Relaxed structures: Cm ScAl3N4(010) [wurtzite (11-20)] on P-4m2 Ga2AsP(100) [zincblende (110)]

2 cells of ScAl3N4(010) on 5 of Ga2AsP(100), with [001] along [001]; the film is strained by −0.5% and −3.3% in the plane and +1.7% along its normal. The learned potential PET-MAD placed the film on the substrate, for up to three pairs of terminations. DFT then relaxed up to 6 Å on each side of the interface, with the rest of the substrate held and the rest of the film rigid, and the same atoms of each slab alone.

The strained slab of Cm ScAl3N4(010) [wurtzite (11-20)] alone (72 Al, 96 N and 24 Sc atoms), relaxed in r2SCAN+rVV10:
192
Lattice="0 5.5611 0 -19.5612 0 0 0 0 32" pbc="T T F"
Sc -16.146 0.421 6.836
Sc -6.366 0.421 6.836
N -11.826 4.107 6.875
N -2.045 4.107 6.875
N -19.009 0.258 7.196
N -9.229 0.258 7.196
N -14.217 0.359 7.199
N -4.437 0.359 7.199
N -16.547 4.017 7.155
N -6.766 4.017 7.155
Al -11.031 0.101 7.266
Al -1.251 0.101 7.266
Al -13.57 4.26 7.303
Al -3.79 4.26 7.303
Al -18.309 4.166 7.444
Al -8.528 4.166 7.444
Sc -11.27 3.061 8.537
Sc -1.489 3.061 8.537
N -16.637 1.364 8.565
N -6.856 1.364 8.565
N -11.693 1.067 8.695
N -1.913 1.067 8.695
Al -13.592 1.21 8.701
Al -3.812 1.21 8.701
Al -18.485 1.265 8.695
Al -8.705 1.265 8.695
Al -15.979 3.09 8.664
N -14.049 3.089 8.713
Al -6.199 3.09 8.664
N -4.269 3.089 8.713
N -18.983 3.083 8.761
N -9.202 3.083 8.761
Sc -16.12 0.308 10.224
Sc -6.339 0.308 10.224
N -11.728 4.091 10.238
N -1.948 4.091 10.238
N -18.933 0.274 10.326
N -14.055 0.323 10.338
Al -11.098 0.26 10.314
N -9.152 0.274 10.326
N -4.274 0.323 10.338
Al -1.318 0.26 10.314
N -16.534 3.85 10.325
N -6.753 3.85 10.325
Al -13.591 4.042 10.335
Al -3.81 4.042 10.335
Al -18.427 3.953 10.374
Al -8.646 3.953 10.374
N -11.633 1.065 11.931
N -1.852 1.065 11.931
Al -18.479 1.227 11.945
Al -13.527 1.172 11.939
Al -8.698 1.227 11.945
Al -3.747 1.172 11.939
N -16.618 1.311 11.904
N -6.837 1.311 11.904
Al -15.978 3.038 11.928
Al -6.198 3.038 11.928
N -14.037 3.05 11.933
Sc -11.226 3.078 11.905
N -4.256 3.05 11.933
Sc -1.445 3.078 11.905
N -18.938 3.075 11.962
N -9.157 3.075 11.962
N -18.944 0.257 13.555
Sc -16.086 0.3 13.555
N -14.017 0.305 13.555
Al -11.103 0.252 13.556
N -9.163 0.257 13.555
Sc -6.305 0.3 13.555
N -4.236 0.305 13.555
Al -1.322 0.252 13.556
Al -18.403 3.949 13.555
N -16.503 3.854 13.556
Al -8.622 3.949 13.555
N -6.723 3.854 13.556
Al -13.601 4.005 13.555
Al -3.821 4.005 13.555
N -11.75 4.096 13.555
N -1.97 4.096 13.555
N -11.613 1.074 15.184
N -1.833 1.074 15.184
Al -18.492 1.225 15.184
Al -13.513 1.168 15.183
Al -8.711 1.225 15.184
Al -3.732 1.168 15.183
N -16.641 1.315 15.184
N -6.86 1.315 15.184
Al -15.993 3.033 15.184
N -14.053 3.038 15.183
Al -6.213 3.033 15.184
N -4.273 3.038 15.183
N -18.907 3.086 15.183
Sc -11.195 3.08 15.184
N -9.126 3.086 15.183
Sc -1.415 3.08 15.184
N -18.944 0.257 16.812
Sc -16.086 0.3 16.812
N -14.017 0.305 16.812
Al -11.103 0.252 16.812
N -9.163 0.257 16.812
Sc -6.305 0.3 16.812
N -4.236 0.305 16.812
Al -1.322 0.252 16.812
Al -18.403 3.949 16.812
N -16.503 3.854 16.812
Al -8.622 3.949 16.812
N -6.723 3.854 16.812
Al -13.601 4.005 16.812
Al -3.821 4.005 16.812
N -11.75 4.096 16.812
N -1.97 4.096 16.812
N -11.613 1.074 18.441
N -1.833 1.074 18.441
Al -18.492 1.225 18.44
Al -13.513 1.168 18.44
Al -8.711 1.225 18.44
Al -3.732 1.168 18.44
N -16.641 1.315 18.441
N -6.86 1.315 18.441
Al -15.993 3.033 18.441
N -14.053 3.038 18.44
Al -6.213 3.033 18.441
N -4.273 3.038 18.44
N -18.907 3.086 18.44
Sc -11.195 3.08 18.441
N -9.126 3.086 18.44
Sc -1.415 3.08 18.441
N -18.944 0.257 20.068
Sc -16.086 0.3 20.069
N -14.017 0.305 20.068
Al -11.103 0.252 20.069
N -9.163 0.257 20.068
Sc -6.305 0.3 20.069
N -4.236 0.305 20.068
Al -1.322 0.252 20.069
Al -18.403 3.949 20.068
N -16.503 3.854 20.069
Al -8.622 3.949 20.068
N -6.723 3.854 20.069
Al -13.601 4.005 20.069
Al -3.821 4.005 20.069
N -11.75 4.096 20.069
N -1.97 4.096 20.069
Al -13.525 1.178 21.644
Al -3.745 1.178 21.644
N -11.627 1.078 21.685
N -1.847 1.078 21.685
Al -18.48 1.244 21.658
Al -8.699 1.244 21.658
N -16.616 1.298 21.747
N -6.836 1.298 21.747
Al -15.996 3.033 21.683
Al -6.216 3.033 21.683
N -18.929 3.095 21.664
N -14.047 3.052 21.684
Sc -11.214 3.097 21.736
N -9.148 3.095 21.664
N -4.266 3.052 21.684
Sc -1.433 3.097 21.736
N -14.073 0.293 23.25
N -4.293 0.293 23.25
N -18.931 0.3 23.294
Al -11.086 0.304 23.34
N -9.15 0.3 23.294
Al -1.305 0.304 23.34
N -16.576 3.837 23.31
N -6.796 3.837 23.31
Al -18.48 3.98 23.312
Al -13.585 4.033 23.306
Al -8.699 3.98 23.312
Al -3.805 4.033 23.306
Sc -16.148 0.277 23.449
Sc -6.368 0.277 23.449
N -11.73 4.125 23.423
N -1.949 4.125 23.423
Al -13.41 1.369 24.572
Al -3.63 1.369 24.572
Al -18.446 1.472 24.697
Al -8.666 1.472 24.697
Al -15.908 2.863 24.721
Al -6.128 2.863 24.721
N -14.102 3.029 24.813
N -4.321 3.029 24.813
N -19.092 3.133 24.823
N -9.311 3.133 24.823
N -11.648 1.206 24.869
N -1.868 1.206 24.869
N -16.7 1.311 25.107
N -6.92 1.311 25.107
Sc -11.256 3.176 25.154
Sc -1.475 3.176 25.154

The interface (72 Al, 30 As, 60 Ga, 96 N, 30 P and 24 Sc atoms), relaxed in r2SCAN+rVV10:
312
Lattice="0 5.5611 0 -19.5612 0 0 0 0 56" pbc="T T F"
P -17.605 2.947 7.171
P -13.693 2.947 7.171
P -9.78 2.947 7.171
P -5.868 2.947 7.171
P -1.956 2.947 7.171
Ga -15.65 1.808 7.712
Ga -11.738 1.808 7.712
Ga -7.826 1.808 7.712
Ga -3.914 1.808 7.712
Ga -0.001 1.808 7.712
Ga -17.6 4.116 9.239
Ga -13.688 4.116 9.239
Ga -9.775 4.116 9.239
Ga -5.863 4.116 9.239
Ga -1.951 4.116 9.239
As -19.556 5.553 9.283
As -15.644 5.553 9.283
As -11.732 5.553 9.283
As -7.82 5.553 9.283
As -3.908 5.553 9.283
P -17.604 2.796 11.24
P -13.691 2.796 11.24
P -9.779 2.796 11.24
P -5.867 2.796 11.24
P -1.955 2.796 11.24
Ga -15.647 1.444 11.253
Ga -11.735 1.444 11.253
Ga -7.823 1.444 11.253
Ga -3.91 1.444 11.253
Ga 0.002 1.444 11.253
As -15.649 0 13.201
As -11.737 0 13.201
As -7.825 0 13.201
As -3.912 0 13.201
As 0 0 13.201
Ga -17.605 4.122 13.201
Ga -13.693 4.122 13.201
Ga -9.781 4.122 13.201
Ga -5.868 4.122 13.201
Ga -1.956 4.122 13.201
Ga -15.649 1.439 15.157
Ga -11.737 1.439 15.157
Ga -7.825 1.439 15.157
Ga -3.912 1.439 15.157
Ga 0 1.439 15.157
P -17.605 2.781 15.157
P -13.693 2.781 15.157
P -9.781 2.781 15.157
P -5.868 2.781 15.157
P -1.956 2.781 15.157
As -15.649 0 17.113
As -11.737 0 17.113
As -7.825 0 17.113
As -3.912 0 17.113
As 0 0 17.113
Ga -17.605 4.122 17.113
Ga -13.693 4.122 17.113
Ga -9.781 4.122 17.113
Ga -5.868 4.122 17.113
Ga -1.956 4.122 17.113
Ga -15.649 1.439 19.069
Ga -11.737 1.439 19.069
Ga -7.825 1.439 19.069
Ga -3.912 1.439 19.069
Ga 0 1.439 19.069
P -17.605 2.781 19.069
P -13.693 2.781 19.069
P -9.781 2.781 19.069
P -5.868 2.781 19.069
P -1.956 2.781 19.069
As -15.649 0 21.025
As -11.737 0 21.025
As -7.825 0 21.025
As -3.912 0 21.025
As 0 0 21.025
Ga -17.605 4.122 21.025
Ga -13.693 4.122 21.025
Ga -9.781 4.122 21.025
Ga -5.868 4.122 21.025
Ga -1.956 4.122 21.025
Ga -15.649 1.439 22.981
Ga -11.737 1.439 22.981
Ga -7.825 1.439 22.981
Ga -3.912 1.439 22.981
Ga 0 1.439 22.981
P -17.605 2.781 22.981
P -13.693 2.781 22.981
P -9.781 2.781 22.981
P -5.868 2.781 22.981
P -1.956 2.781 22.981
Ga -5.854 4.212 24.827
As -7.851 0.015 24.859
As -3.882 0.007 24.895
Ga -1.928 4.134 24.939
As -19.535 0.008 24.978
As -11.755 0.023 24.981
Ga -17.63 4.044 25.02
Ga -13.677 4.081 24.965
Ga -9.815 4.141 24.956
As -15.663 5.482 24.999
Ga -7.788 1.664 26.615
P -5.82 2.941 26.725
Ga -3.952 1.514 26.766
P -13.715 2.658 26.895
P -2 2.779 26.879
Ga -15.654 1.312 26.993
Ga -0.134 1.323 27.032
Ga -11.661 1.366 27.027
P -9.787 2.858 26.97
P -17.608 2.624 27.051
As -7.639 0.278 28.465
Ga -5.851 4.312 28.69
Ga -13.475 3.923 28.831
Ga -2.593 4.026 28.802
As -3.923 0.397 28.853
Ga -17.688 4.079 28.926
Ga -9.29 4.278 28.886
As -0.207 5.19 28.862
As -11.686 5.443 29.032
As -15.609 0.009 29.174
Sc -18.171 1.216 30.454
N -13.653 2.958 30.461
N -3.314 3.285 30.472
N -15.943 1.157 30.707
Sc -7.838 1.627 30.655
N -8.56 3.621 30.683
Al -12.627 1.429 30.829
Al -2.718 1.568 30.787
N -17.981 3.322 30.772
Al -5.273 3.324 30.776
Al -15.46 2.975 30.871
N -0.861 1.717 30.981
Al -0.338 3.458 30.98
N -5.97 1.73 31.182
N -10.927 1.814 31.224
Al -10.228 3.407 31.287
Sc -12.899 4.158 32.173
N -18.226 0.412 32.28
N -8.448 0.541 32.295
Sc -3.008 4.314 32.258
Al -7.71 4.413 32.277
Al -15.22 0.453 32.384
N -13.362 0.605 32.362
N -3.332 0.779 32.391
N -15.672 4.137 32.363
Al -17.576 4.256 32.392
N -5.742 4.401 32.383
Al -0.538 0.625 32.464
Al -10.28 0.669 32.511
Al -5.253 0.704 32.458
N -0.941 4.353 32.475
N -10.874 4.451 32.611
Sc -17.741 1.473 33.941
Sc -7.812 1.541 33.932
N -13.346 3.217 33.895
N -3.472 3.306 33.937
N -8.3 3.559 33.934
N -15.674 1.411 33.974
Al -12.688 1.49 33.975
Al -2.851 1.576 34.028
Al -15.19 3.253 34.015
Al -5.345 3.383 33.99
N -18.102 3.501 34.018
N -5.758 1.536 34.097
N -10.759 1.591 34.122
N -0.904 1.568 34.082
Al -0.437 3.441 34.066
Al -10.208 3.456 34.103
N -18.177 0.477 35.619
N -8.386 0.512 35.59
Al -15.106 0.605 35.626
N -13.224 0.717 35.623
N -3.381 0.75 35.636
Al -17.544 4.314 35.629
N -15.611 4.281 35.606
Sc -12.788 4.263 35.566
Al -7.744 4.346 35.601
N -5.8 4.336 35.626
Sc -3 4.301 35.616
Al -10.249 0.597 35.66
Al -0.482 0.581 35.672
Al -5.279 0.65 35.658
N -10.719 4.316 35.689
N -0.929 4.301 35.667
Sc -17.642 1.51 37.255
N -15.572 1.504 37.254
Sc -7.861 1.51 37.255
N -5.792 1.504 37.254
Al -12.659 1.557 37.255
N -10.719 1.552 37.254
Al -2.878 1.557 37.255
N -0.938 1.552 37.254
N -13.306 3.274 37.255
N -3.526 3.274 37.255
Al -15.157 3.365 37.255
Al -10.178 3.422 37.254
Al -5.376 3.365 37.255
Al -0.397 3.422 37.254
N -18.059 3.516 37.255
N -8.279 3.516 37.255
N -18.196 0.494 38.883
N -8.416 0.494 38.883
Al -15.068 0.641 38.882
Al -10.267 0.585 38.883
Al -5.288 0.641 38.882
Al -0.486 0.585 38.883
N -13.169 0.735 38.883
N -3.388 0.735 38.883
Al -17.549 4.338 38.883
N -15.609 4.332 38.882
Sc -12.751 4.29 38.883
N -10.682 4.284 38.882
Al -7.768 4.338 38.883
N -5.828 4.332 38.882
Sc -2.971 4.29 38.883
N -0.901 4.284 38.882
Sc -17.642 1.51 40.511
N -15.572 1.504 40.511
Sc -7.861 1.51 40.511
N -5.792 1.504 40.511
Al -12.659 1.557 40.511
N -10.719 1.552 40.511
Al -2.878 1.557 40.511
N -0.938 1.552 40.511
N -13.306 3.274 40.511
N -3.526 3.274 40.511
Al -15.157 3.365 40.511
Al -10.178 3.422 40.511
Al -5.376 3.365 40.511
Al -0.397 3.422 40.511
N -18.059 3.516 40.512
N -8.279 3.516 40.512
N -18.196 0.494 42.14
N -8.416 0.494 42.14
Al -15.068 0.641 42.139
Al -10.267 0.585 42.14
Al -5.288 0.641 42.139
Al -0.486 0.585 42.14
N -13.169 0.735 42.14
N -3.388 0.735 42.14
Al -17.549 4.338 42.14
N -15.609 4.332 42.139
Sc -12.751 4.29 42.14
N -10.682 4.284 42.139
Al -7.768 4.338 42.14
N -5.828 4.332 42.139
Sc -2.971 4.29 42.14
N -0.901 4.284 42.139
Sc -17.642 1.51 43.768
N -15.572 1.504 43.767
Sc -7.861 1.51 43.768
N -5.792 1.504 43.767
Al -12.659 1.557 43.768
N -10.719 1.552 43.767
Al -2.878 1.557 43.768
N -0.938 1.552 43.767
N -13.306 3.274 43.768
N -3.526 3.274 43.768
Al -15.157 3.365 43.768
Al -10.178 3.422 43.767
Al -5.376 3.365 43.768
Al -0.397 3.422 43.767
N -18.059 3.516 43.768
N -8.279 3.516 43.768
Al -15.081 0.631 45.343
Al -5.301 0.631 45.343
N -18.172 0.511 45.446
N -8.392 0.511 45.446
Al -10.255 0.565 45.357
Al -0.474 0.565 45.357
N -13.183 0.731 45.384
N -3.402 0.731 45.384
Al -17.552 4.338 45.383
N -15.602 4.319 45.383
Sc -12.77 4.274 45.435
N -10.704 4.276 45.363
Al -7.771 4.338 45.383
N -5.822 4.319 45.383
Sc -2.989 4.274 45.435
N -0.924 4.276 45.363
N -15.629 1.516 46.949
N -5.849 1.516 46.949
Al -12.641 1.505 47.039
N -10.706 1.509 46.993
Al -2.861 1.505 47.039
N -0.926 1.509 46.993
Al -15.141 3.338 47.006
Al -5.36 3.338 47.006
Al -10.255 3.39 47.011
Al -0.474 3.39 47.011
N -18.132 3.534 47.009
N -8.351 3.534 47.009
Sc -17.704 1.533 47.148
Sc -7.924 1.533 47.148
N -13.285 3.245 47.122
N -3.505 3.245 47.122
Al -14.966 0.44 48.271
Al -5.185 0.44 48.271
Al -10.222 0.337 48.396
Al -0.441 0.337 48.396
Al -17.464 4.507 48.42
Al -7.684 4.507 48.42
N -10.867 4.237 48.522
N -1.086 4.237 48.522
N -15.657 4.341 48.512
N -5.877 4.341 48.512
N -13.204 0.603 48.569
N -3.424 0.603 48.569
N -18.256 0.498 48.806
N -8.475 0.498 48.806
Sc -12.812 4.194 48.853
Sc -3.031 4.194 48.853
